Relaxed structures: amorphous SiO2/HfO2 with an oxide layer of 75% Li and 25% Mg

Each slab has the added oxide between SiO2 below and HfO2 above. Learned potentials melted, quenched and relaxed it. DFT then relaxed only its middle, for up to 12 steps.

A slab (Hf24Li6Mg2O101Si24), relaxed in r2SCAN:
157
Lattice="10.5 0 0 0 10.5 0 0 0 28" pbc="T T F"
O 5.556 5.339 5.488
O 2.915 6.08 5.515
O 3.831 10.454 5.527
O 4.749 7.971 5.609
O 6.627 9.704 5.631
O 1.243 9.675 5.762
O 7.293 3.114 6.04
Si 4.431 6.442 5.993
O 9.223 9.119 6.03
O 1.045 4.351 6.149
O 0.517 7.113 6.147
Si 5.069 9.499 6.067
Si 2.395 0.167 6.325
O 1.891 1.73 6.38
Si 1.555 5.878 6.404
O 9.864 2.401 6.451
Si 6.113 4.17 6.486
Si 0.204 8.68 6.539
Si 7.862 9.688 6.708
Si 0.844 2.901 6.885
Si 8.362 2.306 7.018
O 4.822 3.277 6.959
O 8.015 0.734 7.197
O 4.457 6.346 7.607
O 5.171 9.845 7.666
O 6.718 4.893 7.825
O 2.683 10.059 7.812
O 7.599 8.615 7.923
O 1.917 5.953 7.986
O 0.293 8.938 8.146
Si 4.509 2.993 8.538
O 8.348 3.036 8.488
O 0.941 3.118 8.498
Si 4.021 10.445 8.648
O 3.85 1.557 8.737
Si 3.371 5.82 8.67
Si 7.117 3.914 9.069
O 3.652 4.265 9.088
O 5.875 2.96 9.43
Si 7.514 8.823 9.512
Si 10.329 8.51 9.724
O 8.808 7.952 9.92
O 7.852 10.391 9.885
O 3.924 6.62 10.012
Si 0.517 3.124 10.067
O 6.131 8.253 10.119
O 3.983 9.963 10.17
O 9.89 1.962 10.262
O 7.813 4.662 10.255
O 0.14 4.642 10.488
O 0.622 7.297 10.488
O 10.311 9.922 10.576
Si 9.139 0.581 10.694
Si 5.194 7.17 10.921
O 1.774 2.734 11.011
Si 0.137 5.986 11.438
Si 3.941 0.246 11.591
O 4.197 1.907 11.633
O 6.277 6.138 11.568
Si 7.678 5.324 11.707
O 9.072 6.137 11.961
O 8.415 0.979 12.085
O 2.437 0.425 12.22
Li 6.163 1.336 12.246
Si 2.63 2.117 12.215
O 4.445 7.698 12.247
O 5.142 10.195 12.472
O 1.152 5.918 12.686
O 7.482 4.18 12.821
Li 2.679 7.067 12.821
Hf 8.562 2.529 13.578
Li 8.052 10.218 13.575
O 2.384 2.705 13.673
O 10.33 3.261 13.655
Hf 5.043 8.748 13.887
O 6.678 1.273 14.035
O 7.052 8.509 13.953
Mg 1.211 4.62 14.239
Mg 0.814 1.663 14.507
O 3.255 7.884 14.502
O 9.42 0.856 14.574
Li 6.951 4.808 14.734
O 4.361 0.26 15.013
O 7.93 3.337 15.26
Si 5.862 0.961 15.36
O 2.876 5.074 15.441
O 1.619 10.479 15.41
Li 0.936 8.663 15.472
Hf 7.703 7.961 15.823
O 5.452 8.05 15.876
Si 3.049 0.208 16.123
O 0.01 5.209 16.149
O 7.756 5.987 16.122
O 9.395 8.993 16.059
O 5.452 2.31 16.213
Hf 3.659 6.922 16.184
O 0.079 2.349 16.342
O 6.645 10.333 16.283
O 5.12 5.382 16.445
Hf 9.439 0.483 16.549
Hf 3.822 3.74 16.672
Hf 9.044 3.955 16.711
O 2.877 1.716 16.839
O 1.968 7.26 17.126
O 3.541 9.531 17.108
O 8.201 1.725 17.447
O 7.165 7.902 17.786
Hf 5.5 9.171 17.822
O 2.293 4.063 17.899
Hf 0.85 5.813 17.896
Hf 6.433 5.917 17.896
Hf 1.164 2.32 18.03
O 7.491 4.173 18.045
Hf 6.422 2.305 18.092
O 0.157 0.471 18.213
Li 0.882 8.786 18.268
O 4.954 3.787 18.412
O 4.755 7.286 18.36
O 5.302 0.566 18.49
O 10.273 3.859 18.46
O 10.182 7.236 18.501
O 0.945 2.166 20.091
O 6.195 2.167 20.089
O 0.947 5.667 20.093
O 6.197 5.668 20.091
O 0.95 9.161 20.096
O 6.197 9.164 20.092
O 3.669 2.174 20.285
O 8.918 2.165 20.283
O 3.667 5.677 20.287
O 8.919 5.67 20.287
O 3.669 9.172 20.286
O 8.921 9.166 20.286
Hf 4.784 0.422 20.572
Hf 10.035 0.417 20.574
Hf 4.784 3.925 20.573
Hf 10.034 3.918 20.574
Hf 4.786 7.423 20.575
Hf 10.038 7.418 20.578
Hf 2.198 2.173 21.675
Hf 7.446 2.166 21.674
Hf 2.198 5.673 21.679
Hf 7.449 5.667 21.676
Hf 2.201 9.171 21.68
Hf 7.45 9.166 21.676
O 0.903 0.423 22.048
O 6.151 0.421 22.047
O 0.902 3.923 22.049
O 6.152 3.921 22.047
O 6.157 7.418 22.049
O 3.345 0.424 22.098
O 8.594 0.416 22.098
O 3.345 3.924 22.099
O 8.594 3.915 22.097
O 0.907 7.417 22.054
O 3.35 7.425 22.106
O 8.599 7.418 22.104

A slab (Hf24Li6Mg2O101Si24), relaxed in r2SCAN:
157
Lattice="10.5 0 0 0 10.5 0 0 0 28" pbc="T T F"
O 7.792 6.409 5.452
O 9.318 0.576 5.565
O 4.4 3.028 5.642
O 6.5 4.325 5.605
O 5.131 6.697 5.56
O 0.735 9.336 5.589
O 9.634 3.344 5.735
O 1.735 3.892 5.827
O 2.828 7.731 5.849
O 7.236 1.981 5.89
O 10.344 5.91 5.943
Si 6.416 5.857 6.026
Si 8.843 1.992 6.225
Si 5.953 2.95 6.206
O 9.013 8.357 6.205
Si 0.259 4.372 6.346
Si 9.833 9.723 6.302
Si 9.035 6.769 6.407
Si 2.049 9.017 6.447
Si 3.193 3.701 6.555
O 2.794 10.474 6.554
Si 3.943 6.858 6.662
O 3.531 5.275 7.036
O 3.059 2.506 7.677
O 6.294 5.914 7.656
O 9.304 1.963 7.794
O 5.747 2.725 7.796
Si 2.815 0.906 7.907
O 4.352 7.884 7.899
O 1.593 8.544 7.929
O 9.842 10.011 7.902
O 0.318 4.396 7.973
O 8.743 6.346 7.98
Si 10.226 0.905 8.629
O 1.346 0.961 8.598
O 3.918 0.04 8.792
Si 7.461 5.685 8.758
O 7.516 4.09 9.075
Si 4.074 8.926 9.156
Si 6.131 3.269 9.33
O 1.39 6.325 9.368
Si 1.388 7.916 9.417
Si 0.641 4.856 9.513
O 7.225 6.732 9.916
O 2.804 8.452 10.081
O 5.433 8.854 10.064
O 9.712 0.833 10.154
O 5.392 4.539 10.193
O 9.68 5.259 10.239
O 0.026 8.433 10.187
O 6.108 2.063 10.392
O 1.399 3.82 10.397
Li 7.248 0.552 10.62
Si 6.474 7.853 10.773
O 7.762 8.858 11.09
Si 9.396 8.535 11.375
Si 5.965 5.184 11.624
Si 10.34 0.785 11.679
Si 9.154 5.533 11.72
O 5.697 6.824 11.799
O 1.397 0.939 11.897
Li 1.893 2.958 11.888
O 7.604 5.046 11.927
Mg 4.98 2.389 12.045
O 9.35 7.103 12.138
O 9.455 2.012 12.324
O 9.81 9.83 12.255
O 5.393 4.215 12.76
O 9.984 4.681 12.821
O 4.882 0.561 12.957
Mg 2.876 0.636 13.127
O 3.317 2.625 13.165
Si 9.815 3.182 13.391
Li 6.906 4.401 13.964
O 0.666 2.747 14.104
O 7.092 1.154 14.217
Si 5.56 0.616 14.432
O 8.547 3.271 14.442
O 2.091 10.242 14.816
Hf 3.895 3.481 14.889
Si 8.133 1.863 15.218
O 5.551 9.694 15.17
O 9.385 0.893 15.413
O 4.914 1.735 15.419
O 5.684 4.448 15.355
Hf 0.891 1.303 15.482
O 2.478 4.842 15.483
Li 0.988 6.085 15.537
O 2.562 2.26 16.099
O 0.904 7.758 16.589
Hf 2.301 9.202 16.556
O 7.544 2.41 16.665
O 3.946 7.883 16.78
O 0.255 2.644 16.991
O 7.326 8.3 17.003
Hf 5.528 9.231 17.085
O 0.965 0.058 17.237
Hf 1.921 3.98 17.198
Hf 6.179 4.15 17.201
O 0.269 5.242 17.228
O 4.13 3.608 17.275
Li 9.104 9.142 17.34
Li 9.354 4.027 17.413
O 7.889 5.231 17.462
O 3.65 10.387 17.513
O 5.97 0.416 18.069
Hf 4.096 1.742 18.131
O 5.577 5.722 18.294
Hf 0.64 6.824 18.357
Hf 7.399 6.903 18.391
O 9.088 0.197 18.454
Hf 0.233 1.403 18.548
Hf 7.588 1.449 18.541
O 2.4 5.514 18.533
Hf 3.913 6.802 18.505
O 9.303 7.675 18.836
O 2.223 2.457 18.852
O 5.888 2.807 18.885
O 2.237 8.117 18.905
O 9.186 2.779 19
O 5.625 8.133 18.958
O 0.492 1.588 20.585
O 3.989 1.59 20.585
O 7.49 1.59 20.587
O 0.491 6.84 20.577
O 3.992 6.841 20.577
O 7.493 6.841 20.579
O 0.492 4.115 20.775
O 3.988 4.115 20.772
O 7.49 4.117 20.774
O 0.491 9.367 20.775
O 3.996 9.368 20.774
O 7.495 9.37 20.771
Hf 2.24 2.998 21.067
Hf 5.739 3.001 21.064
Hf 9.24 3.001 21.066
Hf 2.244 8.252 21.058
Hf 5.745 8.252 21.058
Hf 9.242 8.252 21.06
Hf 0.492 0.336 22.169
Hf 3.994 0.336 22.168
Hf 7.493 0.336 22.168
Hf 0.493 5.588 22.162
Hf 3.991 5.588 22.16
Hf 7.492 5.589 22.162
O 2.239 1.629 22.543
O 5.737 1.633 22.541
O 9.243 1.631 22.541
O 2.24 6.881 22.53
O 5.742 6.884 22.532
O 9.244 6.882 22.534
O 2.242 4.439 22.592
O 5.739 4.443 22.586
O 9.24 4.441 22.59
O 2.244 9.687 22.588
O 5.747 9.689 22.59
O 9.24 9.688 22.593

A slab (Hf24Li6Mg2O101Si24), relaxed in r2SCAN:
157
Lattice="10.5 0 0 0 10.5 0 0 0 27" pbc="T T F"
O 3.676 7.601 5.03
O 5.307 5.463 5.245
O 3.082 10.198 5.163
O 2.122 2.226 5.326
O 2.661 4.949 5.32
O 0.123 4.007 5.521
O 5.762 9.239 5.536
Si 3.829 6.07 5.627
Si 4.127 9.036 5.708
O 0.396 0.261 5.754
O 7.866 4.524 5.778
O 7.292 7.121 5.77
O 8.358 9.813 5.833
Si 1.979 0.696 5.902
O 8.884 2.026 5.879
Si 1.704 3.715 5.883
Si 6.698 5.622 6.125
Si 9.169 3.607 6.204
Si 7.172 8.71 6.202
Si 9.377 0.523 6.332
O 3.804 6.419 7.209
O 4.008 9.13 7.325
O 2.336 0.606 7.497
O 1.901 3.538 7.485
O 6.119 5.39 7.677
O 9.402 3.874 7.789
O 7.287 8.563 7.836
O 9.405 0.626 7.958
O 8.967 6.445 8.072
Si 3.455 10.267 8.321
Si 4.685 5.792 8.4
Si 9.754 5.168 8.694
O 0.86 5.498 8.746
Si 8.414 7.812 8.747
O 4.608 0.813 8.843
Si 2.044 4.365 8.859
O 3.625 4.721 9.066
O 9.48 8.868 9.299
Si 9.116 10.469 9.386
O 2.47 9.905 9.616
O 7.542 0.317 9.666
O 5.083 6.684 9.662
Si 5.834 0.264 9.929
O 5.428 9.167 9.937
O 7.507 7.234 9.988
O 9.255 4.764 10.148
Li 9.76 2.977 10.171
O 1.637 3.507 10.158
O 10.387 0.482 10.307
Si 6.055 7.793 10.57
Si 1.457 0.006 10.761
O 5.598 1.069 11.245
O 2.08 1.374 11.444
Li 5.236 5.132 11.479
Li 8.079 5.051 11.531
Si 1.604 2.911 11.671
O 7.009 8.782 11.761
O 10.458 2.872 11.922
Li 0.677 7.748 11.882
O 1.397 9.404 11.923
O 5.349 7.027 11.965
O 6.49 4.317 12.544
O 2.415 3.828 12.76
O 9.105 7.329 12.795
Mg 4.837 0.568 12.855
Si 7.88 8.414 13.006
O 9.393 4.784 13.322
O 1.048 6.349 13.308
Si 9.699 3.163 13.354
Si 5.129 7.748 13.405
O 4.415 9.171 13.358
O 8.21 2.534 13.525
O 8.469 9.792 13.645
Si 6.7 3.262 13.716
Si 9.979 6.235 13.707
Mg 2.253 9.744 13.67
O 5.58 2.071 13.931
O 3.2 0.892 13.957
O 6.749 7.785 14.127
O 0.313 2.619 14.343
Hf 2.617 5.214 14.313
O 4.154 6.838 14.355
O 0.444 9.257 14.541
Si 9.546 9.967 14.825
Hf 3.872 2.177 15.208
O 4.156 4.206 15.189
O 6.764 3.858 15.275
O 9.75 6.613 15.25
O 9.564 0.83 15.686
O 1.709 4.213 15.85
O 2.195 6.616 15.883
Li 7.891 2.433 16.059
O 8.967 8.999 16.087
O 2.275 9.113 16.184
O 5.554 9.135 16.23
O 9.266 3.654 16.306
Hf 0.528 7.821 16.331
Hf 0.445 2.614 16.35
Hf 7.186 7.838 16.384
Hf 3.871 7.853 16.431
O 2.33 1.549 16.49
O 5.658 6.419 16.694
O 5.054 1.761 16.762
Hf 5.661 4.346 16.868
O 7.503 1.137 17.494
O 8.157 6.663 17.489
Hf 1.995 0.001 17.679
Hf 9.088 0.026 17.668
Hf 5.747 0.116 17.651
Hf 9.197 5.038 17.69
Hf 2.162 5.266 17.652
O 0.382 6.398 17.721
O 0.239 1.181 17.908
O 3.899 4.128 18.021
O 3.471 6.874 18.04
O 0.374 9.141 17.997
O 7.271 4.094 18.093
O 7.323 9.139 18.106
O 3.874 9.604 18.118
O 0.54 3.903 18.164
Li 5.228 6.55 18.607
O 2.114 5.174 19.789
O 5.616 5.176 19.791
O 9.105 5.175 19.793
O 2.112 10.422 19.785
O 5.612 10.425 19.779
O 9.103 10.424 19.781
O 2.117 2.645 19.978
O 5.613 2.648 19.983
O 9.112 2.648 19.981
O 2.115 7.895 19.98
O 5.618 7.894 19.984
O 9.114 7.894 19.98
Hf 0.365 3.761 20.27
Hf 3.865 3.761 20.271
Hf 7.363 3.765 20.274
Hf 0.364 9.01 20.266
Hf 3.867 9.009 20.264
Hf 7.365 9.011 20.265
Hf 2.114 1.172 21.368
Hf 5.613 1.171 21.367
Hf 9.111 1.174 21.367
Hf 2.116 6.424 21.372
Hf 5.617 6.424 21.377
Hf 9.114 6.425 21.377
O 0.366 5.128 21.744
O 3.865 5.127 21.746
O 0.357 10.377 21.737
O 3.867 10.375 21.738
O 7.36 10.378 21.739
O 0.365 2.318 21.79
O 3.862 2.317 21.797
O 7.363 2.32 21.797
O 7.362 5.128 21.755
O 0.365 7.57 21.795
O 3.866 7.569 21.795
O 7.367 7.572 21.799

A slab (Hf24Li6Mg2O101Si24), relaxed in r2SCAN:
157
Lattice="10.5 0 0 0 10.5 0 0 0 28" pbc="T T F"
O 2.317 4.683 5.399
O 4.77 3.497 5.593
O 10.159 4.002 5.562
O 4.715 6.122 5.67
O 7.372 3.883 5.951
Si 3.841 4.795 5.992
O 1.594 2.268 6.173
Si 1.159 3.825 6.188
O 6.919 7.622 6.203
O 6.469 1.469 6.425
O 2.811 0.039 6.545
Si 6.066 3.047 6.476
Si 8.874 3.632 6.513
O 8.157 9.908 6.546
Si 5.41 7.195 6.68
O 4.389 8.449 6.748
O 8.982 2.022 6.807
O 9.612 7.793 6.96
Si 7.846 0.887 7.102
Si 8.081 8.376 7.087
Si 2.26 1.358 7.322
Si 3.17 9.232 7.439
O 3.602 4.779 7.591
O 1.856 8.238 7.605
O 1.033 4.197 7.774
O 8.996 4.578 7.836
O 5.712 3.369 8.048
O 3.384 2.216 8.134
Si 0.318 7.854 8.081
O 5.585 6.609 8.195
O 1.217 0.791 8.425
Si 4.162 3.597 8.533
O 7.567 8.204 8.647
O 7.768 0.681 8.688
Si 10.361 4.846 8.688
O 3.718 9.927 8.815
O 0.245 6.421 8.854
O 10.392 9.069 9.057
Li 7.267 2.469 9.275
Si 6.339 7.508 9.383
Li 3.747 6.077 9.492
Si 0.722 10.339 9.671
O 5.567 8.737 10.046
O 4.164 4.017 10.098
Mg 6.577 0.112 10.216
O 10.337 4.196 10.155
O 6.9 6.293 10.262
O 3.216 7.541 10.317
Si 3.546 9.105 10.257
O 5.965 2.105 10.476
O 1.906 9.655 10.519
O 10.263 0.651 10.664
Si 5.207 3.265 11.236
Li 1.565 7.766 11.322
O 4.1 9.923 11.565
O 7.774 0.309 11.73
Si 9.82 4.096 11.714
Si 7.127 5.712 11.742
Si 9.21 0.98 11.851
O 9.23 2.619 11.925
O 6.063 4.494 11.873
O 8.622 5.158 11.878
O 4.389 2.648 12.51
O 6.979 6.984 12.719
O 0.478 4.524 12.766
O 1.268 7.104 13.017
Si 4.199 9.594 13.126
O 9.729 0.44 13.295
O 4.642 8.002 13.405
O 5.285 0.251 13.546
Li 7.309 10.477 13.657
Si 5.023 1.854 13.782
Si 0.876 5.758 13.792
Si 6.091 7.421 13.993
O 2.903 9.636 14.039
O 6.421 2.372 14.395
Mg 2.681 7.643 14.357
O 2.23 5.547 14.748
Si 10.11 0.397 14.847
O 5.872 6.075 14.831
O 6.666 8.739 14.772
Li 2.515 0.748 14.881
O 10.321 5.887 15.047
O 4.032 2.041 15.063
Li 3.218 3.982 15.11
O 0.674 1.604 15.187
O 0.379 9.518 15.201
O 8.78 0.487 15.798
Hf 5.821 2.494 16.336
O 4.575 4.232 16.469
O 2.343 7.577 16.504
O 7.161 3.991 16.719
Hf 0.976 5.891 16.68
O 4.952 7.569 16.694
O 2.48 0.44 16.806
O 6.464 0.58 16.839
Hf 5.995 5.757 16.802
O 7.517 7.265 16.777
Hf 6.381 9.015 16.787
O 1.83 3.916 16.865
Hf 1.135 9.272 16.993
Hf 1.01 2.028 17.118
O 10.494 7.718 17.495
O 9.671 2.546 17.577
Hf 8.511 0.694 17.832
O 0 0.202 17.86
O 9.822 5.386 17.857
O 4.632 2.262 18.074
Hf 3.446 4.065 18.207
Hf 3.612 7.513 18.227
Hf 8.451 3.962 18.272
Hf 8.771 7.227 18.271
O 4.868 9.362 18.292
Hf 3.731 0.495 18.369
O 7.837 9.241 18.399
O 4.692 5.745 18.453
O 2.184 5.836 18.621
O 2.212 2.211 18.791
O 7.452 2.202 18.766
O 7.388 5.707 18.772
O 2.318 9.183 18.76
O 3.399 0.485 20.378
O 8.651 0.478 20.386
O 3.397 3.986 20.383
O 8.648 3.983 20.386
O 3.393 7.494 20.38
O 8.645 7.483 20.385
O 0.874 0.486 20.573
O 6.125 0.484 20.579
O 0.872 3.987 20.574
O 6.125 3.985 20.58
O 0.869 7.487 20.574
O 6.12 7.485 20.577
Hf 1.99 2.236 20.863
Hf 7.24 2.234 20.872
Hf 1.986 5.738 20.865
Hf 7.237 5.737 20.87
Hf 1.989 9.236 20.862
Hf 7.238 9.235 20.87
Hf 4.653 0.483 21.964
Hf 9.908 0.482 21.966
Hf 4.653 3.984 21.967
Hf 9.905 3.983 21.967
Hf 4.65 7.486 21.965
Hf 9.903 7.485 21.966
O 3.361 2.237 22.335
O 8.614 2.236 22.341
O 3.357 5.74 22.336
O 8.611 5.737 22.34
O 3.36 9.241 22.336
O 8.611 9.234 22.343
O 0.554 2.233 22.387
O 5.801 2.234 22.392
O 0.551 5.735 22.389
O 5.798 5.735 22.393
O 0.553 9.235 22.389
O 5.801 9.233 22.392

A slab (Hf24Li6Mg2O101Si24), relaxed in r2SCAN:
157
Lattice="10.5 0 0 0 10.5 0 0 0 28" pbc="T T F"
O 1.498 8.148 5.396
O 4.139 8.991 5.526
O 9.318 9.075 5.498
O 3.448 6.298 5.816
O 6.758 9.815 5.765
Si 2.994 7.885 5.999
Si 0.307 8.926 6.187
O 0.81 10.486 6.29
Si 8.231 9.89 6.424
Si 5.265 9.789 6.451
O 5.073 0.924 6.626
O 8.931 0.849 6.815
O 4.364 3.748 6.856
O 0.397 2.699 7.068
Si 3.603 5.219 7.076
Si 0.012 1.104 7.178
Si 4.455 2.186 7.463
O 2.082 4.79 7.507
O 2.825 8.132 7.606
O 10.45 8.149 7.605
O 2.952 1.601 7.661
O 5.263 8.869 7.829
O 8.076 9.159 7.857
Si 1.056 3.74 8.177
O 4.382 6.175 8.184
O 8.307 6.559 8.276
Si 9.045 8.014 8.435
Si 4.171 7.804 8.465
O 0.596 0.721 8.677
O 5.297 2.321 8.862
Si 2.056 1.378 8.995
O 6.665 4.502 8.977
O 10.365 4.466 8.983
O 1.829 2.955 9.403
Si 7.498 5.809 9.472
Si 5.765 3.45 9.926
O 3.687 7.901 9.992
O 9.381 8.408 10.002
O 3.017 0.618 10.08
O 6.513 6.945 10.13
Si 10.092 4.789 10.545
O 8.645 5.563 10.591
O 8.043 0.202 10.72
O 4.616 4.13 10.793
Li 2.666 4.45 10.769
O 6.745 2.578 10.936
O 0.828 5.597 11.122
Si 8.758 9.337 11.203
O 9.746 3.401 11.297
Li 0.369 7.362 11.289
Si 3.675 8.083 11.585
Si 2.79 0.494 11.713
Si 7.356 1.313 11.712
Si 6.494 7.327 11.72
O 1.537 1.363 12.014
O 5.205 8.288 11.995
O 7.739 8.367 12.039
O 2.756 9.354 11.981
O 9.96 9.686 12.21
Li 5.326 4.593 12.515
O 3.007 6.87 12.462
O 6.355 0.439 12.634
O 6.466 6.069 12.648
O 8.388 1.853 12.829
Si 9.28 3.186 12.818
O 3.869 0.852 12.961
O 0.612 7.732 13.249
O 8.639 4.481 13.599
Si 1.928 6.883 13.712
Si 10.494 9.227 13.695
Si 5.255 0.572 13.823
O 0.078 2.985 13.755
Mg 1.384 1.594 13.886
Li 7.345 9.004 13.89
O 1.591 5.4 14.204
Li 3.012 9.583 14.221
O 1.126 10.178 14.313
O 5.281 4.336 14.448
Mg 7.011 5.574 14.448
Li 3.268 4.34 14.546
O 9.203 9.029 14.65
O 5.186 9.615 14.555
O 5.601 1.673 14.934
Hf 10.266 4.619 14.957
O 2.549 7.747 14.96
O 2.445 2.63 15.14
O 6.925 7.56 15.18
O 9.458 6.36 15.497
O 9.174 3.236 16.055
Hf 5.531 3.32 16.08
Hf 5.65 8.592 16.334
Hf 8.742 7.975 16.353
O 6.966 4.782 16.488
O 3.639 9.777 16.637
O 7.328 9.79 16.591
O 0.8 4.413 16.743
O 3.793 4.508 16.66
Hf 2.281 8.297 16.866
O 0.296 8.957 16.919
Hf 2.35 3.026 16.98
O 4.206 7.343 17.279
O 4.234 2.119 17.485
O 7.11 2.262 17.54
Si 8.667 2.833 17.477
O 6.894 7.477 17.672
O 1.734 1.326 17.901
O 9.353 1.442 18.038
O 9.242 6.647 18.09
O 1.858 6.741 18.081
Hf 7.41 0.307 18.247
Hf 7.325 5.673 18.207
Hf 3.688 0.404 18.262
Hf 0.329 5.513 18.309
Hf 3.759 5.647 18.271
Hf 0.27 10.445 18.283
O 8.957 4.055 18.626
O 5.538 9.983 18.649
O 2.155 4.284 18.844
O 5.53 4.761 18.799
O 2.098 9.477 18.79
O 8.961 9.564 18.817
O 0.297 0.27 20.427
O 3.782 0.263 20.422
O 7.302 0.265 20.426
O 0.298 5.519 20.422
O 3.798 5.515 20.425
O 7.28 5.518 20.427
O 0.292 2.996 20.624
O 3.791 2.986 20.608
O 7.287 2.992 20.614
O 0.297 8.242 20.614
O 3.795 8.238 20.616
O 7.298 8.242 20.624
Hf 2.045 4.109 20.905
Hf 5.537 4.112 20.909
Hf 9.039 4.107 20.907
Hf 2.046 9.36 20.907
Hf 5.545 9.353 20.906
Hf 9.048 9.361 20.913
Hf 0.293 1.523 22.011
Hf 3.789 1.522 22.003
Hf 7.289 1.525 22.005
Hf 0.297 6.775 22.005
Hf 3.794 6.772 22.009
Hf 7.293 6.771 22.011
O 2.041 0.231 22.383
O 5.539 0.231 22.369
O 9.047 0.233 22.384
O 2.046 2.674 22.433
O 5.536 2.672 22.433
O 9.035 2.672 22.433
O 2.046 5.482 22.377
O 5.539 5.48 22.387
O 9.042 5.482 22.373
O 2.044 7.924 22.435
O 5.543 7.922 22.436
O 9.049 7.922 22.436

A slab (Hf24Li6Mg2O101Si24), relaxed in r2SCAN:
157
Lattice="10.5 0 0 0 10.5 0 0 0 28" pbc="T T F"
O 9.98 6.447 5.295
O 8.835 9.25 5.316
O 1.002 4.284 5.641
O 8.344 1.584 5.722
Si 9.176 7.733 5.933
O 8.813 4.104 6.036
O 4.013 0.08 6.096
O 3.7 4.014 6.058
Si 10.143 5.045 6.135
O 7.734 7.048 6.125
O 5.351 8.254 6.089
Si 8.335 0.041 6.245
O 2.123 1.965 6.162
O 6.27 3.27 6.307
Si 2.203 3.553 6.467
O 1.362 9.98 6.52
Si 7.845 2.907 6.558
O 6.756 10.362 6.584
Si 2.582 0.539 6.749
O 5.545 5.747 6.677
Si 5.262 9.753 6.713
Si 6.294 7.138 6.806
Si 5.084 4.227 6.875
O 10.095 8.07 7.23
O 9.394 0.018 7.5
Si 0.196 9.522 7.585
O 10.331 5.324 7.738
O 1.98 3.914 8.055
O 7.871 2.614 8.173
O 2.798 0.661 8.348
O 4.989 9.603 8.3
O 4.756 4.007 8.444
O 6.611 7.559 8.354
Si 0.583 4.335 8.784
O 10.26 2.956 8.957
O 0.914 9.46 9.034
Si 6.122 8.843 9.259
Si 8.719 3.076 9.515
Si 2.057 10.48 9.634
O 7.496 9.438 9.772
Li 8.69 0.218 9.881
Si 4.564 3.789 10.035
O 0.974 4.999 10.171
O 3.051 3.302 10.347
O 8.601 4.505 10.301
Li 8.104 7.633 10.456
O 3.219 9.777 10.459
O 8.191 1.958 10.616
O 5.367 8.284 10.592
O 1.21 0.862 10.655
O 5.656 2.749 10.683
O 4.74 5.236 10.765
Si 1.821 4.02 11.168
O 3.109 7.305 11.272
Si 3.956 8.672 11.34
Si 6.943 2.408 11.645
Si 3.736 5.931 11.834
O 0.811 3.006 11.863
Si 8.457 4.993 11.964
O 7.879 6.515 11.982
Si 1.414 1.516 12.166
O 2.495 4.998 12.21
O 7.43 3.743 12.426
Li 6.306 7.629 12.538
O 6.497 1.121 12.574
O 2.932 1.685 12.58
O 4.345 9.22 12.777
Mg 4.433 0.676 12.949
O 9.784 5.037 12.882
O 0.388 0.809 13.177
O 4.453 6.14 13.25
O 7.297 8.998 13.386
Mg 8.852 7.795 13.812
Si 6.937 10.48 13.88
O 10.368 8.893 14.076
Si 0.679 10.208 14.38
O 2.311 10.187 14.391
O 5.469 0.056 14.641
Si 3.437 6.156 14.613
O 8.124 0.656 14.681
O 2.905 7.638 14.684
Hf 0.007 4.947 14.83
O 2.158 5.115 14.762
O 9.597 3.269 15.083
O 9.134 6.373 15.219
Hf 3.818 9.328 15.215
Li 3.477 3.999 15.662
O 4.545 5.67 15.686
O 0.395 0.454 15.848
Hf 9.067 1.674 16.105
O 3.405 0.042 16.827
O 3.426 2.743 16.938
O 4.045 8.166 16.92
O 7.386 2.267 17.003
O 0.285 5.201 17.026
O 7.138 7.484 17.194
O 0.152 7.909 17.151
Hf 1.905 1.411 17.276
O 0.135 2.411 17.28
Hf 9.114 6.637 17.257
Li 5.497 1.278 17.443
Hf 5.143 6.514 17.478
Li 1.791 6.711 17.619
O 8.832 10.133 18.044
O 5.775 4.738 18.072
O 3.361 5.619 18.136
O 8.651 4.949 18.342
O 5.586 10.164 18.406
Hf 7.218 3.44 18.597
Hf 3.842 3.795 18.622
Hf 10.466 3.845 18.602
Hf 7.195 9.043 18.603
Hf 0.103 9.169 18.633
Hf 3.652 9.282 18.577
O 1.702 0.027 18.676
O 1.938 2.848 19.025
O 5.424 2.485 19.124
O 5.332 7.732 19.147
O 8.981 7.77 19.134
O 2.001 8.007 19.097
O 8.995 2.578 19.201
O 0.187 3.779 20.745
O 3.685 3.778 20.748
O 7.19 3.783 20.75
O 0.192 9.029 20.757
O 3.701 9.032 20.756
O 7.196 9.033 20.76
O 0.192 1.255 20.939
O 3.692 1.256 20.946
O 0.192 6.508 20.944
O 3.692 6.508 20.943
O 7.192 1.259 20.952
O 7.191 6.509 20.95
Hf 1.941 2.373 21.23
Hf 5.441 2.374 21.236
Hf 8.943 2.374 21.233
Hf 1.942 7.624 21.238
Hf 5.443 7.625 21.242
Hf 8.943 7.628 21.243
Hf 0.19 5.037 22.328
Hf 3.688 5.038 22.329
Hf 7.19 5.039 22.334
Hf 0.194 10.292 22.335
Hf 3.693 10.29 22.337
Hf 7.193 10.291 22.341
O 1.938 3.749 22.698
O 5.439 3.748 22.704
O 8.941 3.75 22.702
O 1.945 8.999 22.707
O 5.444 9.002 22.712
O 8.944 9.001 22.715
O 1.94 0.942 22.761
O 5.44 0.941 22.766
O 8.947 0.942 22.763
O 1.941 6.188 22.759
O 5.437 6.188 22.765
O 8.943 6.189 22.763
